Relaxed structures: Mg3Ag2P2S

In Mg3Ag2P2S, every Ag atom was replaced by Na or Cu. Each began in the structure of Mg3Ag2P2S, and the atoms and the lattice relaxed within its symmetry.

Mg3Ag2P2S (P4/mmm), unstable to distortion according to a learned potential, relaxed in AM05 (SIESTA):
{"group": "P4/mmm", "cell": {"a": 3.894, "c": 9.471}, "sites": [["Ag", "2f", 0, 0.5, 0], ["Mg", "1b", 0, 0, 0.5], ["Mg", "2h", 0.5, 0.5, 0.2389], ["P", "2g", 0, 0, 0.2063], ["S", "1d", 0.5, 0.5, 0.5]]}

Mg3Na2P2S (P4/mmm), relaxed in AM05 (SIESTA):
{"group": "P4/mmm", "cell": {"a": 3.875, "c": 10.211}, "sites": [["Mg", "1b", 0, 0, 0.5], ["Mg", "2h", 0.5, 0.5, 0.2616], ["Na", "2f", 0, 0.5, 0], ["P", "2g", 0, 0, 0.2155], ["S", "1d", 0.5, 0.5, 0.5]]}

Mg3Cu2P2S (P4/mmm), relaxed in PBEsol (GPAW):
{"group": "P4/mmm", "cell": {"a": 3.736, "c": 9.034}, "sites": [["Cu", "2f", 0, 0.5, 0], ["Mg", "1b", 0, 0, 0.5], ["Mg", "2h", 0.5, 0.5, 0.2279], ["P", "2g", 0, 0, 0.1846], ["S", "1d", 0.5, 0.5, 0.5]]}

Mg3Cu2P2S (P4/mmm), relaxed in AM05 (SIESTA):
{"group": "P4/mmm", "cell": {"a": 3.75, "c": 9.07}, "sites": [["Cu", "2f", 0, 0.5, 0], ["Mg", "1b", 0, 0, 0.5], ["Mg", "2h", 0.5, 0.5, 0.2268], ["P", "2g", 0, 0, 0.1844], ["S", "1d", 0.5, 0.5, 0.5]]}

Mg3Na2P2S (P4/mmm), held on the lattice of Mg3Ag2P2S, relaxed in r2SCAN (VASP):
{"group": "P4/mmm", "cell": {"a": 3.883, "c": 9.515}, "sites": [["Mg", "1b", 0, 0, 0.5], ["Mg", "2h", 0.5, 0.5, 0.2583], ["Na", "2f", 0, 0.5, 0], ["P", "2g", 0, 0, 0.2159], ["S", "1d", 0.5, 0.5, 0.5]]}

Mg3Na2P2S (P4/mmm), held on the lattice of Mg3Ag2P2S, relaxed in PBEsol (GPAW):
{"group": "P4/mmm", "cell": {"a": 3.871, "c": 9.42}, "sites": [["Mg", "1b", 0, 0, 0.5], ["Mg", "2h", 0.5, 0.5, 0.2561], ["Na", "2f", 0, 0.5, 0], ["P", "2g", 0, 0, 0.2167], ["S", "1d", 0.5, 0.5, 0.5]]}

Mg3Na2P2S (P4/mmm), held on the lattice of Mg3Ag2P2S, relaxed in AM05 (SIESTA):
{"group": "P4/mmm", "cell": {"a": 3.894, "c": 9.471}, "sites": [["Mg", "1b", 0, 0, 0.5], ["Mg", "2h", 0.5, 0.5, 0.2554], ["Na", "2f", 0, 0.5, 0], ["P", "2g", 0, 0, 0.2161], ["S", "1d", 0.5, 0.5, 0.5]]}
